Relaxed surfaces of YPd3 (Pm-3m)

Miller indices refer to the conventional cell with roughly a = 4.1 Å. A slab's termination, or an adsorbate's site, needn't be the most stable one. Unless it was free, the lattice is the bulk crystal's, which may come from another functional.

A (111) slab (21 Pd and 7 Y atoms), relaxed in r2SCAN:
28
Lattice="5.7916 0 0 2.8958 5.0157 0 0 0 29.4864" pbc="T T F"
Pd 1.438 0.83 7.715
Pd 4.354 0.83 7.715
Y 5.792 3.344 7.652
Pd 2.896 3.356 7.715
Y 2.896 1.672 10.028
Pd 5.792 1.685 10.011
Pd 4.355 4.173 10.011
Pd 7.228 4.173 10.011
Y 0 0 12.396
Pd 4.349 2.511 12.381
Pd 7.234 2.511 12.381
Pd 5.792 5.009 12.381
Pd 1.448 0.836 14.743
Pd 4.344 0.836 14.743
Pd 2.896 3.344 14.743
Y 5.792 3.344 14.743
Y 2.896 1.672 17.09
Pd 5.792 1.678 17.106
Pd 4.349 4.177 17.106
Pd 7.234 4.177 17.106
Y 0 0 19.458
Pd 4.355 2.514 19.476
Pd 7.228 2.514 19.476
Pd 5.792 5.002 19.476
Pd 1.458 0.842 21.772
Pd 4.333 0.842 21.772
Pd 2.896 3.332 21.772
Y 5.792 3.344 21.834

A (110) slab (30 Pd and 10 Y atoms), relaxed in r2SCAN:
40
Lattice="5.7916 0 0 0 8.1905 0 0 0 29.779" pbc="T T F"
Pd 1.485 6.143 7.848
Pd 4.306 6.143 7.848
Y 0 4.11 9.119
Y 0 8.176 9.119
Pd 2.896 0.021 9.167
Pd 2.896 4.074 9.167
Pd 1.443 2.048 10.491
Pd 4.348 2.048 10.491
Pd 1.437 6.143 10.578
Pd 4.354 6.143 10.578
Pd 0 0.015 11.977
Y 2.896 0.006 12.008
Pd 0 4.08 11.977
Y 2.896 4.089 12.008
Pd 1.44 2.048 13.442
Pd 4.352 2.048 13.442
Pd 1.445 6.143 13.437
Pd 4.347 6.143 13.437
Y 0 0 14.889
Pd 2.896 0 14.889
Y 0 4.095 14.889
Pd 2.896 4.095 14.889
Pd 1.445 2.048 16.342
Pd 4.347 2.048 16.342
Pd 1.44 6.143 16.337
Pd 4.352 6.143 16.337
Pd 0 4.111 17.802
Y 2.896 4.101 17.771
Pd 0 8.175 17.802
Y 2.896 8.184 17.771
Pd 1.437 2.048 19.201
Pd 4.354 2.048 19.201
Pd 1.443 6.143 19.288
Pd 4.348 6.143 19.288
Pd 2.896 4.117 20.612
Pd 2.896 8.169 20.612
Y 0 0.014 20.66
Y 0 4.081 20.66
Pd 1.485 2.048 21.931
Pd 4.306 2.048 21.931

A (221) slab (48 Pd and 16 Y atoms), relaxed in r2SCAN:
64
Lattice="5.7916 0 0 0 17.3748 0 0 0 26.2207" pbc="T T F"
Pd 0 16.336 7.829
Y 2.896 16.312 7.804
Pd 1.405 5.208 8.457
Pd 4.387 5.208 8.457
Pd 1.462 13.993 8.451
Pd 4.329 13.993 8.451
Y 2.896 2.889 8.992
Y 0 11.591 9.04
Pd 0 2.827 9.05
Pd 2.896 11.636 9.096
Pd 1.465 0.489 9.652
Pd 4.327 0.489 9.652
Pd 1.43 9.232 9.74
Pd 4.361 9.232 9.74
Pd 0 6.828 10.304
Y 2.896 6.775 10.281
Pd 2.896 15.466 10.449
Y 0 15.444 10.471
Pd 1.459 4.33 11.037
Pd 4.333 4.33 11.037
Pd 1.437 13.034 11.116
Pd 4.355 13.034 11.116
Y 0 1.919 11.741
Pd 2.896 1.91 11.706
Pd 0 10.637 11.748
Y 2.896 10.628 11.762
Pd 1.454 8.194 12.395
Pd 4.338 8.194 12.395
Pd 1.451 16.895 12.477
Pd 4.341 16.895 12.477
Y 0 5.799 13.019
Pd 2.896 5.801 13.038
Pd 0 14.469 13.183
Y 2.896 14.472 13.202
Pd 1.445 3.375 13.744
Pd 4.346 3.375 13.744
Pd 1.442 12.076 13.826
Pd 4.349 12.076 13.826
Pd 0 0.986 14.514
Y 2.896 0.977 14.48
Y 0 9.643 14.459
Pd 2.896 9.633 14.473
Pd 1.459 7.237 15.105
Pd 4.333 7.237 15.105
Pd 1.437 15.941 15.184
Pd 4.354 15.941 15.184
Y 2.896 4.827 15.75
Pd 0 4.805 15.772
Pd 2.896 13.442 15.917
Y 0 13.495 15.94
Pd 1.466 11.039 16.48
Pd 4.326 11.039 16.48
Pd 1.431 2.406 16.569
Pd 4.361 2.406 16.569
Pd 0 8.635 17.124
Y 0 0.007 17.228
Pd 2.896 0.069 17.17
Y 2.896 8.68 17.181
Pd 1.433 6.278 17.77
Pd 4.358 6.278 17.77
Pd 1.491 15.062 17.764
Pd 4.301 15.062 17.764
Pd 2.896 3.935 18.392
Y 0 3.958 18.417

A (100) slab (12 Pd and 4 Y atoms), relaxed in r2SCAN with the first 8 atoms held:
16
Lattice="4.0953 0 0 0 4.0953 0 0 0 29.6335" pbc="T T F"
Y 0 0 11.745
Pd 2.048 2.048 11.745
Pd 2.048 0 13.793
Pd 0 2.048 13.793
Y 0 0 15.841
Pd 2.048 2.048 15.841
Pd 2.048 0 17.888
Pd 0 2.048 17.888
Y 0 0 7.648
Pd 2.048 2.048 7.79
Pd 2.048 0 9.668
Pd 0 2.048 9.668
Pd 2.048 2.048 19.934
Y 0 0 19.963
Pd 2.048 0 21.928
Pd 0 2.048 21.928
